Relaxed point defects in Si30C28BN (P3)

Each is one defect in a periodic cell, named by the atoms that it adds and removes. Nearby atoms may have rearranged, and its site needn't be the most stable one. Unless it was free, the lattice is the bulk crystal's, which may come from another functional.

One interstitial Si atom (B3C84N3Si91, charge +2), loosely relaxed in r2SCAN:
181
Lattice="8.0059 4.6222 0 0 9.2444 0 0 0 25.2156" pbc="T T T"
Si 1.306 1.57 1.218
C 0.128 0.107 1.839
B 0.115 3.023 1.857
C 2.709 4.613 1.909
N 0.038 6.166 1.883
N 5.365 6.177 1.899
B 2.704 7.709 1.882
C 5.375 9.239 1.888
B 5.363 12.335 1.865
N 2.657 1.543 2.489
Si 7.149 9.27 2.538
Si 7.175 12.336 2.534
Si 4.476 4.647 2.571
Si 1.827 6.149 2.567
Si 7.078 6.154 2.603
Si 4.495 7.722 2.573
Si 4.49 10.771 2.638
Si 1.905 3.198 2.8
Si 1.909 9.152 2.816
C 7.155 9.265 4.424
C 7.188 12.337 4.424
C 4.471 4.659 4.461
C 1.803 6.156 4.46
C 7.133 6.157 4.468
C 4.505 7.707 4.464
C 4.496 10.782 4.513
C 1.817 3.124 4.603
C 1.799 9.234 4.611
Si 0.016 3.099 5.117
Si 0.04 6.168 5.097
Si 5.359 6.17 5.13
Si 2.713 7.678 5.137
Si 0.018 9.238 5.144
Si 5.378 9.248 5.115
Si 5.377 12.339 5.081
Si 2.709 4.659 5.163
Si 2.717 10.791 5.164
C 0.01 3.085 6.979
C 2.702 4.638 7.012
C 0.021 6.166 6.965
C 5.36 6.166 6.992
C 2.704 7.691 6.996
C 0.01 9.247 6.997
C 5.369 9.241 6.981
C 2.698 10.789 7.015
C 5.369 12.338 6.962
Si 0.908 1.541 7.619
Si 3.589 3.084 7.622
Si 0.909 4.622 7.613
Si 6.243 4.622 7.624
Si 3.587 6.163 7.643
Si 0.912 7.7 7.613
Si 6.246 7.702 7.624
Si 3.586 9.239 7.621
Si 6.247 10.787 7.603
C 0.9 1.536 9.484
C 3.577 3.078 9.488
C 0.9 4.618 9.48
C 6.236 4.617 9.49
C 3.575 6.158 9.502
C 0.902 7.696 9.481
C 6.238 7.698 9.489
C 3.575 9.236 9.488
C 6.239 10.782 9.475
Si 1.79 3.073 10.113
Si 4.459 4.613 10.127
Si 1.79 6.154 10.118
Si 7.125 6.154 10.119
Si 4.46 7.695 10.126
Si 1.79 9.235 10.114
Si 7.125 9.236 10.114
Si 4.459 10.776 10.116
Si 7.126 12.317 10.114
C 1.78 3.068 11.993
C 4.448 4.608 12.002
C 1.779 6.149 11.996
C 7.116 6.149 11.997
C 4.448 7.691 12.002
C 1.779 9.23 11.994
C 7.116 9.232 11.993
C 4.449 10.771 11.995
C 7.116 12.312 11.994
Si 0.889 1.531 12.612
Si 3.558 3.071 12.615
Si 0.889 4.612 12.612
Si 6.227 4.611 12.615
Si 3.558 6.153 12.616
Si 0.889 7.693 12.612
Si 6.228 7.694 12.614
Si 3.558 9.235 12.614
Si 6.227 10.775 12.612
C 0.883 1.532 14.491
C 3.55 3.072 14.493
C 0.882 4.613 14.491
C 6.22 4.612 14.494
C 3.55 6.154 14.494
C 0.882 7.695 14.491
C 6.22 7.696 14.492
C 3.55 9.236 14.493
C 6.22 10.776 14.49
Si 2.66 4.616 15.111
Si 5.33 6.157 15.111
Si 2.66 7.698 15.111
Si 7.999 7.698 15.111
Si 5.329 9.24 15.11
Si 2.66 10.779 15.113
Si 7.998 10.779 15.11
Si 5.329 12.318 15.11
Si 7.999 13.86 15.111
C 2.654 1.537 17.004
C 5.322 3.075 17
C 2.653 4.618 17.002
C 7.992 4.617 17.002
C 5.323 6.159 17.001
C 2.653 7.701 17.003
C 7.992 7.701 17.003
C 5.321 9.244 17
C 7.991 10.782 17.001
Si 0.872 1.533 17.606
Si 3.541 3.073 17.607
Si 0.871 4.617 17.608
Si 6.209 4.61 17.601
Si 3.54 6.155 17.604
Si 0.872 7.694 17.608
Si 6.208 7.7 17.601
Si 3.542 9.237 17.608
Si 6.211 10.777 17.609
C 0.86 1.529 19.5
C 3.533 3.071 19.5
C 0.863 4.617 19.502
C 6.199 4.606 19.488
C 3.532 6.152 19.492
C 0.863 7.688 19.502
C 6.197 7.699 19.489
C 3.535 9.235 19.503
C 6.206 10.773 19.505
Si 1.749 3.073 20.096
Si 4.422 4.614 20.098
Si 1.758 6.15 20.113
Si 7.069 6.15 20.081
Si 4.42 7.683 20.101
Si 1.752 9.223 20.097
Si 7.089 9.227 20.114
Si 4.427 10.773 20.108
Si 7.088 12.313 20.112
C 1.738 3.07 22
C 4.415 4.616 21.995
C 1.756 6.148 22.026
C 7.043 6.149 21.963
C 4.411 7.675 22
C 1.745 9.218 22
C 7.085 9.221 22.029
C 4.423 10.773 22.013
C 7.08 12.312 22.026
Si 0.812 1.522 22.497
Si 3.53 3.09 22.573
Si 0.865 4.619 22.616
Si 6.181 4.62 22.6
Si 3.536 6.144 22.637
Si 0.856 7.684 22.612
Si 6.175 7.686 22.608
Si 3.543 9.219 22.577
Si 6.202 10.767 22.634
C 0.742 1.522 24.35
C 3.529 3.102 24.456
C 0.875 4.632 24.543
C 6.167 4.624 24.529
C 0.856 7.683 24.534
C 6.156 7.697 24.547
C 3.559 9.217 24.465
C 6.217 10.765 24.548
C 3.537 6.141 24.568
Si 2.634 1.532 24.762
Si 7.935 7.744 25.034
Si 7.93 13.814 25.042
Si 5.293 3.063 25.144
Si 2.657 4.597 25.192
Si 5.303 6.157 25.164
Si 2.652 7.716 25.159
Si 5.3 9.259 25.183
Si 7.987 10.781 25.154

One interstitial Si atom (B3C84N3Si91, charge +4), loosely relaxed in r2SCAN:
181
Lattice="8.0059 4.6222 0 0 9.2444 0 0 0 25.2156" pbc="T T T"
Si 3.582 3.058 1.269
C 0.003 0.004 1.874
N 2.719 1.629 1.907
B 5.335 3.088 1.882
C 2.714 4.577 1.871
N 5.348 6.173 1.896
B 2.688 7.7 1.857
B 7.977 7.703 1.856
C 5.364 9.228 1.88
N 8.004 10.789 1.888
Si 7.129 6.148 2.576
Si 1.763 6.18 2.568
Si 4.475 7.722 2.574
Si 1.753 9.22 2.573
Si 7.115 9.253 2.578
Si 7.187 12.34 2.575
Si 1.625 3.12 2.711
Si 4.517 4.762 2.656
Si 4.547 10.647 2.688
C 1.772 6.149 4.429
C 7.107 6.16 4.447
C 4.489 7.706 4.445
C 1.786 9.289 4.432
C 7.119 9.278 4.448
C 7.149 12.326 4.432
C 1.802 3.093 4.503
C 4.458 4.663 4.474
C 4.456 10.777 4.489
Si 0.009 0.014 5.104
Si 2.674 4.642 5.13
Si 0.007 6.163 5.119
Si 5.358 6.187 5.141
Si 2.685 7.712 5.069
Si 7.99 7.712 5.113
Si 5.36 9.233 5.136
Si 2.674 10.785 5.135
Si 5.363 12.335 5.1
C 2.676 7.707 6.937
C 0.002 3.085 6.964
C 5.35 3.088 6.952
C 2.679 4.63 6.972
C 0.009 6.167 6.966
C 5.347 6.169 6.982
C 0.009 9.247 6.958
C 5.348 9.243 6.978
C 2.676 10.788 6.975
Si 0.893 1.54 7.613
Si 3.569 3.082 7.61
Si 0.894 4.622 7.613
Si 6.237 4.623 7.613
Si 3.564 6.168 7.612
Si 0.899 7.705 7.603
Si 6.235 7.703 7.628
Si 3.564 9.24 7.61
Si 6.235 10.786 7.611
C 0.893 1.536 9.472
C 3.565 3.078 9.469
C 0.894 4.618 9.472
C 6.233 4.617 9.473
C 3.561 6.162 9.472
C 0.896 7.699 9.466
C 6.232 7.699 9.482
C 3.562 9.237 9.47
C 6.232 10.782 9.471
Si 1.783 3.074 10.112
Si 4.451 4.616 10.112
Si 1.783 6.157 10.114
Si 7.12 6.155 10.117
Si 4.45 7.696 10.117
Si 1.782 9.235 10.112
Si 7.12 9.238 10.116
Si 4.451 10.777 10.11
Si 7.122 12.318 10.112
C 1.78 3.069 11.991
C 4.449 4.611 11.991
C 1.78 6.151 11.992
C 7.118 6.15 11.994
C 4.449 7.692 11.994
C 1.78 9.232 11.991
C 7.117 9.233 11.993
C 4.449 10.773 11.988
C 7.118 12.314 11.99
Si 0.892 1.532 12.613
Si 3.561 3.073 12.611
Si 0.892 4.614 12.613
Si 6.229 4.613 12.613
Si 3.56 6.155 12.613
Si 0.891 7.696 12.612
Si 6.229 7.695 12.614
Si 3.56 9.237 12.613
Si 6.229 10.777 12.612
C 0.891 1.534 14.498
C 3.56 3.075 14.496
C 0.891 4.615 14.497
C 6.228 4.615 14.498
C 3.559 6.156 14.498
C 0.891 7.697 14.497
C 6.229 7.697 14.498
C 3.559 9.237 14.497
C 6.228 10.778 14.496
Si 0.003 3.078 15.113
Si 2.671 4.618 15.113
Si 0.002 6.159 15.113
Si 5.34 6.159 15.113
Si 2.671 7.7 15.114
Si 0.002 9.24 15.113
Si 5.339 9.241 15.112
Si 2.671 10.781 15.112
Si 5.339 12.321 15.113
C 0.003 3.08 17.015
C 2.67 4.62 17.017
C 0.002 6.161 17.016
C 5.339 6.161 17.015
C 2.671 7.702 17.018
C 0.002 9.243 17.017
C 5.339 9.243 17.014
C 2.67 10.783 17.016
C 5.339 12.324 17.016
Si 0.89 1.535 17.61
Si 3.558 3.075 17.607
Si 0.889 4.617 17.611
Si 6.227 4.616 17.61
Si 3.559 6.156 17.61
Si 0.889 7.698 17.61
Si 6.228 7.698 17.607
Si 3.559 9.239 17.609
Si 6.228 10.779 17.609
C 0.887 1.531 19.524
C 3.555 3.072 19.524
C 0.887 4.616 19.525
C 6.225 4.614 19.523
C 3.556 6.152 19.522
C 0.885 7.694 19.52
C 6.224 7.694 19.514
C 3.557 9.236 19.523
C 6.227 10.775 19.522
Si 1.77 3.071 20.104
Si 4.446 4.61 20.104
Si 1.776 6.155 20.115
Si 7.11 6.154 20.109
Si 4.447 7.69 20.107
Si 1.774 9.227 20.111
Si 7.11 9.227 20.111
Si 4.449 10.772 20.103
Si 7.113 12.314 20.116
C 1.765 3.068 22.05
C 4.444 4.604 22.05
C 1.776 6.151 22.041
C 7.103 6.153 22.032
C 4.445 7.683 22.027
C 1.773 9.221 22.034
C 7.106 9.219 22.036
C 4.449 10.769 22.048
C 7.107 12.31 22.043
Si 3.548 3.068 22.526
Si 0.871 1.515 22.59
Si 0.873 4.627 22.608
Si 6.233 4.62 22.615
Si 3.558 6.156 22.608
Si 0.877 7.689 22.631
Si 6.212 7.688 22.632
Si 3.559 9.219 22.59
Si 6.239 10.762 22.614
C 0.857 1.518 24.517
C 0.859 4.635 24.538
C 3.576 6.161 24.537
C 3.578 9.219 24.517
C 3.522 3.06 24.637
C 6.238 4.643 24.552
C 0.87 7.691 24.555
C 6.206 7.689 24.558
C 6.247 10.746 24.551
Si 2.596 10.663 24.931
Si 2.588 4.741 25.072
Si 5.474 12.316 25.067
Si 0.003 6.168 25.166
Si 5.339 6.166 25.166
Si 2.659 7.7 25.151
Si 7.994 7.7 25.151
Si 0.005 9.232 25.185
Si 5.342 9.227 25.187

One interstitial Si atom (B3C84N3Si91, charge -2), loosely relaxed in r2SCAN:
181
Lattice="8.0059 4.6222 0 0 9.2444 0 0 0 25.2156" pbc="T T T"
B 0.037 3.04 1.835
N 0.034 6.099 1.799
C 0.024 9.242 1.824
C 5.376 9.186 1.823
N 2.669 10.756 1.832
C 2.697 4.595 1.871
N 5.354 6.136 1.87
B 2.675 7.685 1.888
B 5.357 12.287 1.885
Si 7.221 12.295 2.429
Si 1.826 3.07 2.526
Si 7.137 6.125 2.518
Si 4.482 7.692 2.546
Si 7.137 9.205 2.49
Si 4.438 10.682 2.452
Si 4.453 4.614 2.569
Si 1.795 6.115 2.553
Si 1.757 9.236 2.564
C 7.45 12.19 4.188
C 4.349 10.501 4.257
C 1.856 3.065 4.424
C 4.327 4.87 4.398
C 1.791 6.115 4.449
C 7.114 6.166 4.393
C 4.475 7.688 4.431
C 7.162 9.193 4.373
C 1.718 9.279 4.455
Si 5.838 11.404 4.801
Si 0.041 3.043 5.008
Si 2.656 7.705 5.023
Si 2.66 4.631 5.078
Si 7.853 4.571 5.092
Si 0.064 6.092 5.081
Si 5.367 6.234 5.092
Si 5.364 9.159 5.075
Si 2.688 10.757 5.062
Si 5.363 3.965 5.602
C 0.002 3.093 6.936
C 2.66 7.722 6.936
C 0.017 0.015 7.005
C 2.693 1.564 6.968
C 2.649 4.642 6.979
C 0.025 6.186 6.971
C 5.321 6.243 7.016
C 5.319 9.239 6.965
C 5.232 3.242 7.309
Si 6.185 10.855 7.409
Si 0.902 1.55 7.574
Si 0.873 4.644 7.586
Si 3.545 6.198 7.585
Si 0.895 7.718 7.58
Si 6.223 7.744 7.602
Si 3.558 9.248 7.573
Si 3.492 3.117 7.68
Si 6.247 4.717 7.672
C 6.211 10.81 9.444
C 0.883 1.563 9.488
C 0.87 4.634 9.489
C 3.544 6.178 9.486
C 0.882 7.716 9.484
C 6.233 7.73 9.499
C 3.548 9.257 9.477
C 3.499 3.1 9.559
C 6.239 4.679 9.562
Si 1.743 3.095 10.137
Si 4.437 4.634 10.112
Si 1.762 6.171 10.098
Si 7.122 6.197 10.135
Si 4.443 7.716 10.091
Si 1.767 9.257 10.094
Si 7.093 9.285 10.091
Si 4.444 10.801 10.087
Si 7.098 12.334 10.089
C 1.753 3.086 12.033
C 4.434 4.627 12.017
C 1.767 6.163 12.006
C 7.113 6.178 12.032
C 4.438 7.705 12.002
C 1.766 9.249 12.005
C 7.102 9.255 12.007
C 4.435 10.786 12.004
C 7.106 12.328 12.006
Si 0.88 1.547 12.63
Si 3.545 3.085 12.613
Si 0.871 4.631 12.62
Si 6.22 4.63 12.612
Si 3.548 6.168 12.613
Si 0.878 7.708 12.61
Si 6.219 7.718 12.618
Si 3.549 9.25 12.609
Si 6.215 10.793 12.611
C 0.886 1.539 14.521
C 3.553 3.083 14.511
C 0.882 4.627 14.515
C 6.222 4.624 14.511
C 3.552 6.166 14.51
C 0.884 7.705 14.509
C 6.22 7.709 14.513
C 3.553 9.246 14.508
C 6.22 10.789 14.51
Si 2.667 1.543 15.132
Si 5.333 3.086 15.13
Si 2.664 4.626 15.13
Si 8.002 4.624 15.133
Si 5.333 6.167 15.129
Si 2.665 7.708 15.13
Si 8.002 7.708 15.133
Si 5.333 9.25 15.131
Si 8 10.791 15.131
C 0.001 3.082 17.028
C 5.339 3.082 17.027
C 2.67 4.622 17.026
C 0 6.164 17.026
C 5.339 6.163 17.025
C 2.67 7.704 17.026
C 0.001 9.243 17.027
C 5.339 9.245 17.026
C 2.672 10.785 17.027
Si 0.891 1.535 17.642
Si 3.56 3.076 17.643
Si 0.89 4.619 17.643
Si 6.227 4.617 17.644
Si 3.56 6.158 17.643
Si 0.89 7.698 17.644
Si 6.227 7.699 17.643
Si 3.56 9.24 17.644
Si 6.228 10.781 17.645
C 0.894 1.523 19.523
C 3.563 3.066 19.525
C 0.894 4.608 19.525
C 6.23 4.607 19.527
C 3.563 6.147 19.526
C 0.892 7.687 19.526
C 6.229 7.688 19.525
C 3.563 9.229 19.526
C 6.231 10.769 19.528
Si 1.783 3.061 20.154
Si 4.451 4.601 20.161
Si 1.786 6.145 20.159
Si 7.121 6.143 20.156
Si 4.449 7.683 20.16
Si 1.784 9.221 20.156
Si 7.12 9.222 20.159
Si 4.452 10.766 20.161
Si 7.118 12.306 20.161
C 1.785 3.05 22.032
C 4.454 4.588 22.046
C 1.792 6.136 22.042
C 7.126 6.131 22.037
C 4.45 7.673 22.044
C 1.788 9.206 22.037
C 7.124 9.208 22.042
C 4.457 10.756 22.045
C 7.119 12.296 22.045
Si 0.906 1.507 22.658
Si 3.558 3.051 22.676
Si 0.905 4.598 22.665
Si 6.235 4.601 22.678
Si 3.573 6.13 22.683
Si 0.892 7.672 22.674
Si 6.23 7.668 22.669
Si 3.566 9.222 22.676
Si 6.241 10.752 22.676
C 0.92 1.497 24.52
C 3.551 3.045 24.549
C 0.917 4.603 24.53
C 0.885 7.666 24.548
C 6.227 7.658 24.538
C 6.254 10.741 24.546
C 6.241 4.61 24.553
C 3.585 6.122 24.561
C 3.573 9.23 24.551
Si 0.024 3.048 25.153
Si 2.685 4.592 25.206
Si 0.022 6.116 25.162
Si 5.352 6.135 25.197
Si 2.679 7.679 25.188
Si 0.021 9.228 25.181
Si 5.361 9.203 25.181
Si 2.672 10.757 25.177
Si 5.347 12.297 25.183

One interstitial Si atom (B3C84N3Si91, charge +3, atomic moments summing to 0.5 μB), loosely relaxed in r2SCAN:
181
Lattice="8.0059 4.6222 0 0 9.2444 0 0 0 25.2156" pbc="T T T"
Si 1.142 1.571 1.185
C 0.1 0.091 1.837
B 0.078 3.042 1.86
B 5.351 3.092 1.862
C 2.696 4.622 1.898
N 0.022 6.166 1.884
N 5.352 6.176 1.893
B 2.695 7.696 1.873
C 5.363 9.24 1.883
N 2.61 1.545 2.286
Si 7.153 12.326 2.548
Si 4.459 4.644 2.571
Si 1.811 6.148 2.572
Si 7.042 6.154 2.613
Si 4.48 7.723 2.574
Si 7.124 9.283 2.553
Si 4.476 10.77 2.605
Si 1.883 3.206 2.757
Si 1.884 9.137 2.774
C 7.139 9.27 4.425
C 7.174 12.335 4.424
C 4.459 4.661 4.451
C 1.789 6.156 4.454
C 7.119 6.158 4.461
C 4.493 7.704 4.455
C 4.461 10.781 4.475
C 1.81 3.111 4.558
C 1.791 9.247 4.567
Si 0.006 3.098 5.111
Si 5.358 3.094 5.075
Si 0.029 6.169 5.107
Si 5.345 6.169 5.133
Si 2.701 7.682 5.128
Si 0.009 9.24 5.137
Si 5.358 9.248 5.11
Si 2.698 4.653 5.152
Si 2.701 10.791 5.162
C 0.005 3.086 6.968
C 2.691 4.634 6.998
C 0.014 6.165 6.966
C 5.352 6.165 6.985
C 2.693 7.694 6.984
C 0.006 9.246 6.985
C 5.358 9.243 6.971
C 2.688 10.787 7.003
C 5.358 12.333 6.95
Si 0.899 1.541 7.618
Si 3.58 3.083 7.619
Si 0.903 4.621 7.615
Si 6.236 4.619 7.619
Si 3.577 6.162 7.638
Si 0.905 7.7 7.615
Si 6.238 7.702 7.621
Si 3.577 9.238 7.621
Si 6.239 10.786 7.605
C 0.896 1.536 9.48
C 3.572 3.077 9.482
C 0.896 4.617 9.479
C 6.233 4.615 9.482
C 3.57 6.157 9.495
C 0.898 7.696 9.479
C 6.235 7.698 9.484
C 3.57 9.236 9.484
C 6.235 10.781 9.474
Si 1.787 3.073 10.115
Si 4.456 4.612 10.125
Si 1.786 6.154 10.12
Si 7.122 6.153 10.118
Si 4.456 7.694 10.125
Si 1.786 9.235 10.115
Si 7.122 9.236 10.116
Si 4.456 10.776 10.117
Si 7.122 12.317 10.116
C 1.78 3.069 11.994
C 4.448 4.608 12.001
C 1.779 6.149 11.999
C 7.116 6.149 11.997
C 4.449 7.691 12.002
C 1.78 9.23 11.995
C 7.116 9.232 11.996
C 4.449 10.771 11.996
C 7.117 12.312 11.996
Si 0.891 1.531 12.613
Si 3.559 3.071 12.616
Si 0.89 4.612 12.615
Si 6.228 4.612 12.616
Si 3.559 6.153 12.617
Si 0.89 7.694 12.615
Si 6.228 7.694 12.616
Si 3.559 9.235 12.616
Si 6.228 10.776 12.616
C 0.887 1.533 14.496
C 3.555 3.073 14.497
C 0.886 4.614 14.498
C 6.224 4.613 14.497
C 3.554 6.155 14.499
C 0.886 7.695 14.497
C 6.224 7.696 14.498
C 3.555 9.237 14.498
C 6.224 10.777 14.498
Si 2.665 4.616 15.113
Si 5.335 6.158 15.112
Si 2.665 7.699 15.114
Si 8.004 7.698 15.113
Si 5.334 9.24 15.114
Si 2.665 10.78 15.113
Si 8.003 10.78 15.114
Si 5.334 12.32 15.113
Si 8.003 13.862 15.112
C 2.662 1.538 17.011
C 5.33 3.077 17.011
C 2.66 4.619 17.01
C 7.999 4.619 17.01
C 5.33 6.161 17.008
C 2.661 7.702 17.011
C 7.999 7.702 17.011
C 5.329 9.243 17.011
C 7.999 10.783 17.012
Si 0.88 1.534 17.604
Si 3.548 3.075 17.607
Si 0.88 4.617 17.61
Si 6.218 4.615 17.604
Si 3.549 6.156 17.604
Si 0.88 7.697 17.609
Si 6.218 7.699 17.605
Si 3.549 9.238 17.609
Si 6.219 10.778 17.61
C 0.874 1.53 19.511
C 3.544 3.073 19.511
C 0.874 4.617 19.515
C 6.214 4.61 19.504
C 3.543 6.153 19.502
C 0.873 7.691 19.513
C 6.212 7.698 19.505
C 3.546 9.234 19.515
C 6.216 10.774 19.513
Si 1.761 3.073 20.097
Si 4.434 4.615 20.098
Si 1.769 6.151 20.113
Si 7.091 6.152 20.092
Si 4.433 7.682 20.101
Si 1.763 9.226 20.098
Si 7.1 9.23 20.116
Si 4.438 10.774 20.106
Si 7.098 12.313 20.114
C 1.753 3.071 22.021
C 4.431 4.617 22.005
C 1.771 6.148 22.032
C 7.079 6.15 22.006
C 4.428 7.672 22.01
C 1.76 9.218 22.023
C 7.097 9.222 22.038
C 4.435 10.772 22.023
C 7.092 12.311 22.034
Si 0.853 1.523 22.516
Si 3.548 3.092 22.569
Si 0.875 4.626 22.616
Si 6.197 4.616 22.604
Si 3.549 6.142 22.636
Si 0.865 7.678 22.611
Si 6.191 7.69 22.611
Si 3.56 9.214 22.571
Si 6.216 10.767 22.633
C 0.8 1.517 24.474
C 3.542 3.107 24.478
C 0.883 4.641 24.545
C 6.179 4.625 24.531
C 0.866 7.673 24.535
C 6.166 7.695 24.548
C 3.571 9.206 24.483
C 3.549 6.139 24.565
C 6.223 10.763 24.551
Si 2.709 10.774 24.72
Si 7.923 7.791 25.056
Si 7.92 13.764 25.066
Si 2.661 4.61 25.195
Si 5.31 6.155 25.169
Si 2.658 7.7 25.16
Si 5.315 9.256 25.19
Si 7.989 10.781 25.163
Si 5.311 12.308 25.151

One interstitial Si atom (B3C84N3Si91, charge +1, atomic moments summing to 0.3 μB), loosely relaxed in r2SCAN:
181
Lattice="8.0059 4.6222 0 0 9.2444 0 0 0 25.2156" pbc="T T T"
Si 1.329 1.62 1.202
C 0.099 0.095 1.849
B 0.1 3.02 1.868
B 5.347 3.087 1.869
C 2.702 4.623 1.912
N 0.03 6.162 1.89
N 5.354 6.173 1.9
B 2.699 7.714 1.886
C 5.364 9.24 1.887
N 2.654 1.552 2.503
Si 7.135 9.254 2.53
Si 7.151 12.329 2.533
Si 4.464 4.647 2.561
Si 1.819 6.157 2.559
Si 7.07 6.162 2.6
Si 4.492 7.721 2.568
Si 4.482 10.774 2.629
Si 1.901 3.201 2.782
Si 1.876 9.168 2.783
C 7.147 9.269 4.426
C 7.176 12.337 4.431
C 4.464 4.663 4.461
C 1.794 6.162 4.46
C 7.128 6.158 4.474
C 4.497 7.711 4.466
C 4.489 10.785 4.513
C 1.809 3.134 4.595
C 1.787 9.239 4.596
Si 0.01 3.102 5.106
Si 0.03 6.17 5.091
Si 5.355 6.173 5.122
Si 2.703 7.687 5.121
Si 0.011 9.239 5.134
Si 5.372 9.252 5.105
Si 2.705 10.796 5.141
Si 5.37 12.34 5.073
Si 2.701 4.663 5.151
C 0.007 3.086 6.978
C 2.698 4.641 7.009
C 0.018 6.167 6.968
C 5.357 6.167 6.992
C 2.699 7.694 6.991
C 0.007 9.247 6.997
C 5.365 9.242 6.98
C 2.693 10.79 7.006
C 5.364 12.339 6.962
Si 0.905 1.542 7.609
Si 3.584 3.085 7.61
Si 0.906 4.623 7.604
Si 6.24 4.622 7.616
Si 3.583 6.166 7.633
Si 0.909 7.702 7.604
Si 6.243 7.703 7.616
Si 3.581 9.242 7.61
Si 6.243 10.788 7.595
C 0.898 1.537 9.482
C 3.574 3.079 9.484
C 0.899 4.619 9.479
C 6.234 4.618 9.488
C 3.573 6.16 9.499
C 0.9 7.697 9.479
C 6.236 7.699 9.488
C 3.573 9.237 9.484
C 6.238 10.782 9.474
Si 1.788 3.074 10.107
Si 4.457 4.614 10.12
Si 1.788 6.155 10.112
Si 7.124 6.155 10.113
Si 4.458 7.696 10.12
Si 1.788 9.236 10.107
Si 7.124 9.237 10.108
Si 4.457 10.777 10.109
Si 7.124 12.318 10.109
C 1.779 3.068 11.991
C 4.448 4.608 11.999
C 1.778 6.149 11.994
C 7.116 6.149 11.995
C 4.448 7.691 11.999
C 1.779 9.23 11.991
C 7.116 9.232 11.991
C 4.448 10.771 11.992
C 7.117 12.312 11.992
Si 0.89 1.531 12.609
Si 3.558 3.071 12.611
Si 0.889 4.612 12.61
Si 6.227 4.611 12.612
Si 3.558 6.153 12.613
Si 0.889 7.693 12.609
Si 6.228 7.694 12.612
Si 3.558 9.235 12.611
Si 6.227 10.775 12.609
C 0.884 1.531 14.489
C 3.551 3.071 14.49
C 0.883 4.612 14.489
C 6.221 4.612 14.491
C 3.552 6.154 14.491
C 0.884 7.694 14.489
C 6.221 7.695 14.491
C 3.551 9.236 14.49
C 6.221 10.775 14.488
Si 2.662 4.615 15.112
Si 5.331 6.156 15.112
Si 2.662 7.698 15.113
Si 8 7.697 15.113
Si 5.33 9.239 15.111
Si 2.662 10.779 15.113
Si 7.999 10.778 15.111
Si 5.331 12.317 15.111
Si 8.001 13.86 15.112
C 2.656 1.536 17.001
C 5.325 3.074 16.998
C 2.655 4.617 17
C 7.994 4.616 16.999
C 5.326 6.158 17
C 2.656 7.7 17.001
C 7.994 7.7 17.001
C 5.324 9.242 16.998
C 7.994 10.78 16.999
Si 0.875 1.531 17.612
Si 3.544 3.072 17.612
Si 0.874 4.615 17.615
Si 6.212 4.609 17.608
Si 3.543 6.154 17.61
Si 0.874 7.693 17.614
Si 6.211 7.699 17.608
Si 3.544 9.236 17.613
Si 6.214 10.776 17.614
C 0.864 1.527 19.498
C 3.538 3.069 19.498
C 0.867 4.614 19.503
C 6.205 4.603 19.487
C 3.536 6.15 19.492
C 0.866 7.687 19.501
C 6.202 7.696 19.489
C 3.539 9.232 19.5
C 6.211 10.771 19.503
Si 1.754 3.07 20.107
Si 4.427 4.612 20.107
Si 1.762 6.148 20.124
Si 7.075 6.147 20.093
Si 4.424 7.681 20.11
Si 1.755 9.221 20.108
Si 7.093 9.225 20.125
Si 4.432 10.771 20.115
Si 7.092 12.31 20.124
C 1.747 3.067 22
C 4.424 4.614 21.995
C 1.761 6.146 22.028
C 7.051 6.145 21.966
C 4.418 7.671 22
C 1.75 9.217 22.001
C 7.091 9.216 22.032
C 4.431 10.769 22.01
C 7.086 12.308 22.029
Si 0.819 1.521 22.523
Si 3.54 3.086 22.584
Si 0.873 4.615 22.63
Si 6.19 4.618 22.619
Si 0.861 7.684 22.63
Si 6.182 7.68 22.625
Si 3.549 9.216 22.588
Si 6.208 10.763 22.647
Si 3.543 6.141 22.651
C 0.746 1.519 24.36
C 3.551 3.101 24.451
C 0.884 4.634 24.542
C 6.179 4.618 24.536
C 0.862 7.683 24.541
C 3.567 9.216 24.46
C 3.541 6.137 24.571
C 6.165 7.689 24.554
C 6.225 10.76 24.552
Si 2.648 1.538 24.782
Si 7.951 7.748 25.053
Si 7.94 13.814 25.071
Si 5.301 3.062 25.15
Si 2.658 4.581 25.2
Si 5.307 6.148 25.169
Si 2.657 7.719 25.164
Si 5.303 9.254 25.188
Si 7.995 10.778 25.164
